Relaxed structures: amorphous Ni66Mo25B9

A learned potential made each cell by melting and quenching, and DFT then relaxed it at 0 K.

A cell of the glass, with its volume free (B8Mo25Ni65), relaxed in r2SCAN:
98
Lattice="10.3928 0 0 0 10.3928 0 0 0 10.3928" pbc="T T T"
Ni 6.903 5.363 0.083
Mo 0.316 3.337 0.27
Ni 8.207 3.398 0.266
Mo 9.476 0.916 0.443
Mo 4.474 5.389 0.585
Ni 2.353 7.577 0.563
Ni 5.84 7.582 0.602
B 0.627 5.904 0.689
Ni 7.068 1.474 0.89
Ni 5.567 3.255 0.912
Ni 4.231 1.279 1.193
Mo 0.031 7.928 1.281
Ni 8.176 9.003 1.27
Ni 5.834 9.892 1.28
Ni 2.776 3.401 1.487
Ni 2.016 9.965 1.522
Ni 8.048 6.597 1.707
Ni 2.071 5.699 2.079
Ni 7.126 4.261 2.25
Ni 9.975 5.189 2.227
Ni 0.906 1.752 2.299
B 6.118 6.064 2.258
Mo 4.131 7.212 2.374
Ni 10.137 10.013 2.511
Mo 9.024 2.809 2.763
Ni 4.048 9.794 2.822
Ni 5.931 1.977 2.946
Mo 7.784 0.296 2.952
Ni 4.438 4.417 2.95
Ni 1.941 8.109 3.086
Mo 6.496 8.241 3.138
Mo 3.41 1.882 3.37
Ni 8.962 8.05 3.382
Mo 1.647 3.913 3.789
Ni 1.754 10.354 3.82
Mo 8.043 5.757 4.044
B 9.878 4.428 4.168
Ni 5.509 6.115 4.32
Mo 0.488 6.53 4.257
B 1.334 1.779 4.403
Ni 6.34 3.85 4.424
Ni 2.971 6.158 4.389
Ni 9.799 1.075 4.463
Ni 4.316 8.235 4.645
Ni 5.775 10.17 4.606
B 3.772 3.761 4.774
Ni 0.058 9.055 4.824
Ni 7.338 1.574 4.878
Ni 3.501 0.109 5.281
Ni 5.042 2.066 5.3
Ni 8.503 3.44 5.298
Ni 8.121 9.651 5.266
Ni 2.176 8.471 5.591
Ni 8.948 7.493 5.816
Ni 2.753 2.317 5.875
Mo 6.421 7.776 5.945
Ni 1.137 0.524 6.128
Mo 0.376 3.039 6.056
Ni 4.906 4.659 6.111
Ni 9.708 5.265 6.06
Mo 2.289 4.778 6.373
Ni 7.24 5.272 6.35
Ni 8.898 1.342 6.683
Ni 3.847 6.819 6.652
Ni 0.857 6.89 6.778
B 4.327 0.997 6.881
Ni 6.735 2.913 6.868
Mo 6.571 0.307 7.046
Mo 4.402 9.173 7.111
Mo 10.382 9.255 7.335
Ni 4.409 2.794 7.536
Ni 7.972 8.713 7.692
Ni 2.722 0.571 8.022
Ni 8.899 6.461 7.953
Ni 2.279 8.418 8.033
Mo 8.573 3.991 8.14
B 2.343 6.441 8.114
Ni 2.018 3.059 8.225
Ni 0.427 4.867 8.153
Ni 4.057 4.994 8.285
Mo 6.205 6.334 8.289
B 8.683 0.136 8.35
Mo 0.173 1.42 8.522
Ni 7.778 1.846 8.879
Ni 5.854 8.669 8.869
Ni 6.129 3.776 8.967
Mo 5.238 1.023 9.215
Ni 3.992 7.175 9.189
Ni 0.57 7.119 9.263
Ni 9.461 9.052 9.586
Ni 1.244 9.641 9.707
Ni 7.352 10.084 9.746
Ni 3.864 3.078 9.768
Ni 7.901 7.43 9.828
Mo 2.193 5.076 9.882
Mo 3.766 9.505 10.106
Ni 9.327 5.509 10.15
Mo 2.098 1.488 10.366

A cell of the glass, with its volume free (B10Mo25Ni67), relaxed in r2SCAN:
102
Lattice="10.4969 0 0 0 10.4969 0 0 0 10.4969" pbc="T T T"
Mo 4.731 5.619 0.139
Ni 1.716 1.853 0.229
B 7.499 9.102 0.306
B 9.114 2.428 0.42
Ni 5.837 8.013 0.405
Ni 3.674 3.402 0.711
Mo 0.472 4.013 0.71
Mo 9.693 8.556 0.672
Ni 6.007 0.062 0.753
Ni 7.054 5.616 0.794
B 5.374 2.136 1.001
B 2.952 7.14 1.053
Ni 7.398 1.936 1.248
Ni 3.797 8.946 1.291
Ni 9.329 6.037 1.6
Mo 3.512 0.99 1.651
Ni 10.14 1.469 1.849
Ni 0.979 6.88 1.827
Mo 1.239 9.591 1.835
Ni 7.617 7.621 1.968
Ni 5.979 3.909 2.141
Mo 8.53 3.808 2.282
Mo 8.164 10.096 2.301
Ni 1.938 2.867 2.424
Mo 2.784 5.193 2.377
Mo 5.125 6.581 2.515
Ni 5.679 1.262 2.821
B 7.256 5.716 2.806
Mo 5.829 9.2 2.882
Ni 0.286 4.568 3.072
Ni 2.853 7.661 3.103
Ni 9.686 8.103 3.239
Ni 1.576 0.837 3.333
Ni 4.158 3.462 3.447
Ni 3.471 9.909 3.517
Ni 8.242 1.668 3.599
Ni 9.948 0.026 3.985
Ni 8.957 5.803 3.959
Mo 0.013 2.463 4.359
Ni 6.161 4.951 4.38
Mo 1.076 6.431 4.421
Ni 1.199 9.003 4.355
Mo 7.296 7.55 4.488
Ni 2.078 3.984 4.577
Ni 3.694 5.888 4.666
Ni 4.682 8.063 4.75
Mo 6.2 2.406 4.777
Mo 3.411 1.614 4.89
Ni 8.415 3.713 4.864
Ni 5.265 10.489 4.926
B 2.743 7.831 5.148
Mo 7.78 9.937 5.122
Ni 1.237 0.716 5.616
Ni 9.642 7.389 5.722
Ni 10.435 4.681 5.783
Ni 3.091 9.721 5.88
Mo 4.234 3.748 6.051
Ni 8.309 1.719 6.151
Ni 7.972 5.683 6.176
Ni 9.986 9.691 6.232
Mo 5.597 6.16 6.45
Ni 2.252 5.317 6.575
Ni 1.32 8.089 6.574
Ni 5.854 8.881 6.555
Ni 1.48 2.934 6.71
Ni 6.812 3.627 6.706
B 0.506 6.28 6.881
Ni 3.626 7.55 7.004
Mo 5.914 1.103 7.124
Ni 10.311 1.368 7.342
Mo 7.897 8.116 7.417
Ni 3.272 1.508 7.459
Ni 9.013 3.703 7.53
Ni 1.527 10.222 7.767
Ni 8.474 10.472 7.84
Ni 9.352 6.221 7.991
Mo 4.169 9.792 8.002
Ni 5.053 3.327 8.312
Ni 4.01 5.547 8.319
Ni 0.593 4.576 8.41
Ni 1.715 6.687 8.426
B 2.248 8.548 8.435
Mo 6.821 5.301 8.525
Ni 10.172 8.529 8.489
Ni 5.703 7.527 8.553
B 1.479 1.458 8.691
Mo 7.533 2.122 8.836
Mo 2.655 3.447 8.915
Ni 6.543 9.812 9.028
Ni 10.26 2.425 9.346
Ni 4.665 1.383 9.653
Ni 3.687 7.767 9.686
Ni 8.023 7.317 9.783
Ni 0.303 0.005 9.891
Mo 8.851 4.535 9.922
Ni 2.732 10.298 9.983
Ni 10.454 6.419 10.063
B 4.696 9.601 10.128
Ni 8.521 0.333 10.329
Ni 6.21 3.552 10.349
Ni 1.501 8.23 10.304
Ni 2.247 5.553 10.393

A cell of the glass, with its volume free (B8Mo25Ni65), relaxed in r2SCAN:
98
Lattice="10.4202 0 0 0 10.4202 0 0 0 10.4202" pbc="T T T"
Ni 7.25 0.778 0.022
Mo 3.231 2.58 0.316
Ni 9.411 10.054 0.54
Ni 8.927 3.538 0.743
Mo 1.169 4.351 0.74
Ni 5.183 4.372 0.673
B 2.703 0.359 0.855
Mo 0.768 1.653 0.915
Mo 3.532 8.616 1.002
Ni 1.419 6.949 1.058
B 7.527 9.581 1.068
Ni 6.735 2.773 1.219
Mo 5.033 0.465 1.266
Ni 7.374 5.55 1.284
Ni 9.382 7.725 1.376
Ni 9.713 5.529 1.853
Mo 1.074 9.262 1.867
Ni 3.276 4.577 1.988
Mo 6.568 7.908 1.999
Ni 8.662 1.496 2.126
Mo 4.469 6.496 2.243
Ni 4.567 2.667 2.431
Ni 10.253 3.326 2.744
Ni 2.108 2.807 2.798
Ni 6.949 10.412 2.922
Mo 2.855 0.493 3.03
B 6.537 2.114 3.003
Ni 7.84 3.861 3.103
Ni 1.38 5.329 3.11
Mo 9.203 9.463 3.092
Ni 0.422 1.059 3.278
Ni 4.788 9.098 3.309
Ni 0.122 7.326 3.545
Ni 8.294 6.479 3.583
Mo 2.611 7.738 3.602
B 9.774 4.975 3.788
Ni 6.079 5.844 3.899
Ni 5.142 1.033 4.028
Ni 5.615 3.484 4.383
Ni 6.95 8.408 4.372
Ni 3.59 5.162 4.463
Ni 1.014 9.448 4.577
Ni 7.444 1.766 4.72
Ni 3.473 2.531 4.696
B 7.767 10.132 4.891
Ni 9.448 3.163 4.951
Mo 1.357 3.701 4.969
Ni 9.599 0.527 5.097
Ni 3.452 9.979 5.166
Ni 1.46 6.193 5.306
Mo 4.708 7.61 5.35
Ni 9.226 8.356 5.356
Ni 7.504 4.373 5.454
Ni 1.587 1.242 5.556
Ni 5.896 10.108 5.697
Mo 9.52 5.833 5.818
Ni 7.275 6.752 5.928
Ni 2.415 8.159 6.197
Mo 5.341 5.267 6.268
B 8.224 2.546 6.503
Ni 8.011 0.528 6.74
Ni 4.019 1.229 6.733
Ni 3.349 3.643 6.736
Ni 10.139 2.081 6.944
Mo 6 2.865 6.929
Ni 0.776 4.547 7.16
Mo 10.255 9.633 7.158
Mo 2.902 5.98 7.312
Ni 0.587 7.227 7.27
Ni 6.675 8.53 7.402
Ni 4.324 9.171 7.366
Ni 2.092 10.14 7.363
Ni 8.703 4.258 7.514
Ni 8.784 7.547 7.657
Ni 1.945 1.975 8.041
Mo 6.056 0.513 8.118
Ni 7.02 5.966 8.191
Ni 4.908 7.034 8.175
B 3.939 2.607 8.376
Ni 8.084 2.12 8.606
Ni 4.841 4.54 8.648
Ni 8.312 9.775 8.789
Ni 2.46 4.077 8.937
Mo 2.627 8.02 8.917
Ni 10.225 0.842 8.979
Mo 0.03 3.301 9.175
Ni 1.141 6.014 9.235
Mo 3.63 0.406 9.252
Ni 10.334 8.132 9.472
Ni 5.54 2.346 9.627
Ni 7.139 4.144 9.588
Mo 9.195 5.604 9.637
Mo 5.603 9.07 9.773
Ni 1.427 9.919 9.902
Mo 7.807 7.718 9.962
Ni 3.351 5.929 10.264
Ni 5.66 6.535 10.336
B 9.044 1.677 10.415

A cell of the glass, with its volume free (B10Mo25Ni67), relaxed in r2SCAN:
102
Lattice="10.519 0 0 0 10.519 0 0 0 10.519" pbc="T T T"
Ni 4.431 0.212 0.157
Ni 3.898 2.462 0.228
Ni 10.239 1.235 0.367
Ni 10.437 6.647 0.4
Mo 0.206 9.233 0.404
Ni 6.381 1.836 0.644
Ni 4.452 8.349 0.711
Ni 2.04 0.889 0.816
Mo 10.321 3.873 0.81
Mo 2.319 6.868 0.757
Ni 2.518 4.283 1.001
Ni 8.143 10.476 0.969
Ni 4.514 5.931 1.096
B 6.141 10.38 1.171
Ni 6.887 8.44 1.276
Mo 7.775 3.716 1.806
Ni 6.83 6.023 1.839
B 4.842 1.196 1.912
Ni 5.141 3.647 1.905
Ni 9.188 5.741 2.109
Ni 9.203 8.118 2.065
B 5.415 7.409 2.254
Ni 0.885 2.373 2.356
Mo 2.911 9.939 2.378
Ni 0.365 10.457 2.444
Mo 8.957 1.728 2.503
Ni 3.213 2.321 2.47
Ni 1.047 5.492 2.503
Ni 1.108 8.043 2.507
Ni 5.236 9.427 2.728
Ni 6.624 0.909 2.915
Ni 3.495 7.551 2.904
Ni 3.398 4.961 3.078
B 6.172 4.431 3.367
Ni 8.412 9.834 3.36
Ni 7.001 7.886 3.534
Ni 5.255 6.149 3.837
Ni 4.451 0.864 3.903
Mo 9.877 3.907 3.877
Ni 2.086 1.011 4.212
Ni 4.768 3.18 4.195
Mo 10.205 6.744 4.159
Ni 7.303 2.94 4.306
Mo 1.889 3.582 4.35
Mo 7.843 5.687 4.353
Ni 10.482 9.278 4.438
Ni 10.225 1.121 4.45
Ni 2.054 6.369 4.597
Ni 2.282 8.916 4.55
Ni 7.839 0.735 5.13
Mo 5.862 9.642 5.092
B 8.927 2.386 5.34
Mo 8.527 8.377 5.489
Ni 3.649 4.879 5.618
Mo 3.964 7.578 5.665
Mo 6.061 4.448 5.84
Ni 6.333 7.145 5.766
Ni 3.711 10.517 5.925
Ni 3.339 2.352 5.972
Ni 0.476 5.106 6.135
Ni 1.293 10.414 6.099
Ni 5.741 1.608 6.196
Ni 8.687 4.204 6.215
Mo 0.464 2.48 6.322
B 9.408 6.361 6.304
Ni 0.626 7.746 6.367
Ni 9.584 0.029 6.612
Mo 7.117 9.974 7.218
Ni 8.304 2.01 7.254
B 4.25 4.076 7.348
Mo 2.413 6.204 7.326
Ni 2.181 3.78 7.539
Mo 2.82 8.892 7.483
Ni 5.007 5.92 7.563
Mo 7.623 6.361 7.635
Ni 5.436 8.261 7.725
Ni 9.24 8.482 7.785
Ni 2.311 1.035 7.933
Ni 4.688 0.042 8.092
Mo 6.827 3.845 8.152
Ni 10.153 6.33 8.222
Ni 4.241 2.37 8.266
Ni 0.618 9.708 8.305
Mo 9.875 3.961 8.424
Ni 10.445 1.511 8.479
Ni 6.519 1.413 8.775
Mo 8.685 0.057 9.122
Ni 1.28 7.621 9.128
Ni 3.862 4.569 9.345
Ni 3.705 7.131 9.269
B 4.464 9.013 9.313
Ni 1.439 5.269 9.531
B 1.25 0.481 9.601
Mo 1.656 2.817 9.743
B 5.44 2.878 9.705
Ni 6.164 6.895 9.779
Ni 6.361 9.552 9.756
Ni 8.468 2.542 9.967
Mo 8.355 5.366 10.013
Mo 8.507 8.048 10.001
Ni 2.556 9.407 10.001
Ni 6.091 4.536 10.478

A cell of the glass, with its volume free (B8Mo25Ni65), relaxed in r2SCAN:
98
Lattice="10.4203 0 0 0 10.4203 0 0 0 10.4203" pbc="T T T"
Mo 8.079 9.064 0.097
Mo 1.782 3.834 0.214
Ni 6.188 5.122 0.164
Mo 4.051 1.975 0.404
Ni 6.318 2.685 0.493
Ni 2.021 7.005 0.594
Ni 8.355 4.251 0.726
Mo 5.321 9.984 0.727
Ni 1.446 1.341 0.755
Ni 8.267 6.664 0.956
Mo 0.076 5.426 1.214
Mo 0.972 9.272 1.291
Ni 9.647 0.626 1.614
Mo 4.474 6.667 1.597
Ni 4.641 4.024 1.815
Ni 3.295 8.701 1.806
B 6.733 3.93 1.944
Ni 7.345 0.078 2.045
Ni 6.738 8.171 2.149
Ni 7.951 2.325 2.254
Ni 9.216 8.56 2.314
Ni 3.199 0.524 2.436
Ni 2.629 2.741 2.417
Mo 0.074 2.934 2.546
Ni 6.516 5.796 2.537
B 1.115 0.767 2.622
Ni 5.395 1.685 2.608
Mo 2.361 5.13 2.575
B 9.376 6.622 2.765
Ni 1.043 7.243 2.807
Ni 8.524 4.634 3.024
Mo 5.159 9.697 3.428
B 7.429 0.944 3.835
Ni 6.25 3.631 3.847
Ni 3.309 7.403 3.765
Ni 4.591 5.357 3.936
Mo 9.799 0.28 4.058
Ni 8.003 6.882 4.149
Ni 7.645 9.312 4.128
Mo 1.821 9.454 4.058
Ni 5.733 7.436 4.209
Ni 1.693 1.591 4.331
Mo 10.334 5.299 4.405
Ni 8.405 2.587 4.576
Mo 3.828 3.144 4.624
Ni 10.112 7.871 4.59
B 10.312 2.65 4.719
Ni 5.983 1.505 5.022
Ni 2.401 5.565 4.952
B 3.791 8.726 5.179
Ni 7.628 4.775 5.327
Mo 3.792 0.495 5.375
Ni 1.385 3.627 5.464
B 0.287 9.281 5.797
Ni 8.023 0.612 5.91
Ni 1.803 7.736 5.961
Mo 4.255 6.704 6.079
Mo 5.994 9.224 6.053
Ni 5.439 4.501 6.184
Ni 0.114 1.498 6.277
Mo 8.518 8.55 6.338
Ni 9.05 6.198 6.405
Ni 9.505 3.758 6.489
Ni 6.731 6.698 6.459
Ni 2.398 2.034 6.734
Ni 1.787 10.174 6.655
Ni 0.866 5.526 6.832
Ni 4.732 2.372 6.928
Mo 7.177 2.854 6.883
B 5.995 0.76 7.027
Mo 3.112 4.486 7.24
Ni 3.67 8.81 7.224
Ni 10.029 9.981 7.552
Ni 0.022 7.555 7.725
Ni 2.826 6.791 8.145
Ni 3.726 0.534 8.214
Ni 9.176 1.789 8.15
Ni 0.764 3.453 8.161
Ni 7.744 10.227 8.162
Mo 5.381 6.24 8.421
Ni 7.947 7.42 8.543
Mo 5.616 9.319 8.648
Ni 1.329 1.095 8.727
Ni 5.276 3.808 8.771
Mo 9.248 5.319 8.786
Ni 5.92 1.396 8.948
Ni 3.079 2.734 8.851
Mo 1.651 8.913 8.857
Ni 7.691 3.428 9.066
Ni 1.1 5.714 9.217
Ni 10.051 10.32 9.834
Ni 3.907 7.959 9.858
Ni 3.703 5.287 10.072
Ni 10.106 7.671 10.089
Ni 7.917 1.084 10.261
Mo 9.945 2.632 10.301
Ni 6.205 7.516 10.342
Ni 2.968 10.176 10.376

A cell of the glass, with its volume free (B10Mo25Ni67), relaxed in r2SCAN:
102
Lattice="10.5055 0 0 0 10.5055 0 0 0 10.5055" pbc="T T T"
Mo 6.725 3.418 0
Mo 4.077 9.357 0.033
Ni 10.073 10.434 0.243
Ni 1.907 0.514 0.382
Mo 9.556 4.18 0.542
Ni 7.994 8.397 0.472
Ni 4.193 2.762 0.576
Mo 6.988 5.974 0.607
Ni 2.57 4.429 0.761
B 6.01 8.238 0.752
Ni 10.272 8.213 1.065
B 2.268 2.378 1.299
Mo 8.289 1.744 1.481
Ni 0.265 1.87 1.544
Mo 4.403 6.85 1.638
Ni 6.429 10.141 1.645
Mo 1.025 6.126 1.672
Mo 2.266 8.659 1.669
Mo 3.802 0.513 1.95
Ni 5.242 4.33 1.976
Mo 9.013 6.248 2.247
Ni 7.499 4.086 2.323
Ni 5.936 2.007 2.416
Ni 0.623 10.176 2.491
Ni 6.843 7.901 2.554
Mo 8.828 9.476 2.561
Ni 1.369 3.643 2.735
Ni 3.549 2.715 2.879
Ni 9.598 3.578 2.938
Mo 3.295 5.05 3.1
Mo 4.642 9.035 3.303
B 7.526 0.886 3.377
Ni 0.281 7.867 3.398
Ni 6.311 5.811 3.49
Ni 9.591 1.254 3.613
Ni 2.582 7.324 3.612
Ni 1.49 1.428 3.719
B 4.602 6.799 4.019
Ni 0.761 5.571 4.196
Ni 7.237 9.623 4.371
Ni 3.721 1.059 4.473
Ni 7.78 2.882 4.549
Ni 5.225 3.546 4.478
Ni 8.662 5.135 4.484
Ni 8.534 7.543 4.453
Ni 2.156 9.636 4.635
Ni 6.062 1.145 4.687
Ni 10.003 9.478 4.875
B 6.851 4.686 5.003
Ni 6.167 7.777 4.987
Mo 0.043 3.352 5.172
Mo 2.57 3.115 5.26
Ni 3.048 5.66 5.286
Ni 8.419 0.719 5.563
Ni 3.75 7.837 5.568
Ni 5.319 5.789 5.749
Mo 1.201 7.511 5.729
Mo 4.627 9.97 5.866
Mo 0.367 0.919 5.996
B 7.033 1.9 6.321
Ni 9.923 5.905 6.34
Ni 7.554 6.169 6.523
Ni 4.926 1.887 6.691
Ni 6.619 3.78 6.707
Mo 8.41 8.631 6.71
Ni 1.53 4.976 6.757
Ni 2.67 0.813 6.877
Ni 4.063 4.251 6.878
Ni 8.986 2.736 6.954
Ni 6.706 10.428 7.067
Ni 0.315 9.227 7.244
Mo 5.678 7.892 7.359
B 3.121 2.698 7.549
Ni 2.728 8.848 7.477
Ni 1.088 2.737 7.559
Ni 9.059 0.333 7.845
Mo 3.465 6.527 7.811
B 9.278 6.645 8.047
Ni 5.777 5.46 8.221
Ni 0.863 6.937 8.178
Ni 4.581 10.39 8.266
Ni 7.148 1.935 8.356
Ni 10.504 4.606 8.535
Ni 0.84 0.603 8.632
Ni 4.98 3.147 8.742
Mo 8.071 4.596 8.684
Ni 2.652 4.346 8.836
Ni 7.52 7.093 8.844
B 2.667 10.298 8.911
Ni 9.364 8.7 9.057
Ni 3.161 1.674 9.21
Mo 9.463 2.209 9.438
Ni 6.414 9.208 9.358
Ni 5.113 7.215 9.689
Mo 1.283 8.764 9.738
Ni 7.91 0.282 10.021
Ni 9.701 6.452 10.034
Ni 1.216 2.888 10.099
B 1.072 5.191 10.073
Mo 5.63 1.076 10.225
Ni 2.636 6.663 10.174
Ni 4.62 5.005 10.258
